Relaxed point defects in W3Ta2N6 (P63/mcm)

Each is one defect in a periodic cell, named by the atoms that it adds and removes. Nearby atoms may have rearranged, and its site needn't be the most stable one. Unless it was free, the lattice is the bulk crystal's, which may come from another functional.

One N vacancy (N47Ta16W24, net moment 0.6 μB), relaxed in r2SCAN:
87
Lattice="4.9636 -8.533 0 0 -17.0659 0 0 0 -11.3223" pbc="T T T"
Ta 4.876 -19.983 -11.317
Ta 2.479 -18.52 -11.317
N 1.59 -11.335 -9.859
N 4.084 -21.333 -9.796
N 4.078 -18.509 -9.781
N 1.615 -17.068 -9.804
N 4.072 -15.613 -9.848
N 1.579 -14.268 -9.845
N 4.139 -12.798 -9.831
N 4.089 -9.966 -9.842
N 1.622 -8.529 -9.814
N 4.081 -7.09 -9.782
N 1.615 -5.68 -9.781
N 1.622 -2.854 -9.778
W 2.433 -12.803 -8.57
W 4.919 -22.761 -8.487
W 4.923 -19.9 -8.491
W 2.435 -18.501 -8.475
W 4.907 -17.062 -8.49
W 2.427 -15.63 -8.496
W 4.912 -14.225 -8.501
W 4.921 -11.37 -8.501
W 2.438 -9.964 -8.507
W 4.91 -8.532 -8.485
W 2.432 -7.101 -8.485
W 2.436 -4.266 -8.413
N 4.153 -21.317 -7.164
N 1.609 -17.068 -7.176
N 4.062 -15.603 -7.189
N 1.603 -14.219 -7.191
N 4.073 -12.8 -7.193
N 1.62 -11.386 -7.208
N 4.079 -9.981 -7.201
N 1.616 -8.537 -7.183
N 4.077 -18.512 -7.126
N 4.065 -7.082 -7.127
N 1.574 -5.741 -7.129
N 1.579 -2.803 -7.134
Ta 4.86 -14.153 -5.668
Ta 0.047 -14.113 -5.661
Ta 4.868 -11.444 -5.676
Ta 2.484 -9.995 -5.663
Ta 2.479 -7.301 -5.667
Ta 2.439 -18.301 -5.65
Ta 2.46 -15.635 -5.642
Ta 0.111 -11.405 -5.645
N 3.416 -22.831 -4.209
N 3.383 -19.855 -4.189
N 0.876 -18.508 -4.19
N 3.361 -8.537 -4.153
N 0.894 -7.089 -4.197
N 0.827 -4.271 -4.174
N 3.34 -17.061 -4.13
N 3.336 -14.25 -4.121
N 0.871 -12.816 -4.136
N 3.34 -11.402 -4.124
N 0.883 -9.973 -4.118
W 2.538 -21.335 -2.919
W 2.527 -18.491 -2.834
W 0.064 -17.059 -2.849
W 2.55 -15.642 -2.804
W 0.053 -14.23 -2.823
W 2.517 -12.82 -2.758
W 0.044 -11.366 -2.823
W 2.533 -9.97 -2.826
W 0.056 -8.534 -2.826
W 2.543 -7.102 -2.848
W 0.054 -5.698 -2.843
W 0.044 -2.843 -2.844
N 3.348 -22.749 -1.555
N 3.344 -19.919 -1.542
N 0.871 -18.498 -1.537
N 3.352 -17.077 -1.497
N 0.895 -15.608 -1.471
N 3.398 -14.254 -1.457
N 0.832 -12.786 -1.484
N 3.38 -11.343 -1.49
N 0.892 -9.978 -1.476
N 3.368 -8.539 -1.513
N 0.899 -7.087 -1.546
N 0.894 -4.266 -1.541
Ta 4.875 -22.712 0.001
Ta 2.47 -15.811 -0.002
Ta 2.514 -9.819 -0.006
Ta 2.487 -7.081 -0.003
Ta 0.1 -5.611 -0.02
Ta 0.076 -2.882 -0.013
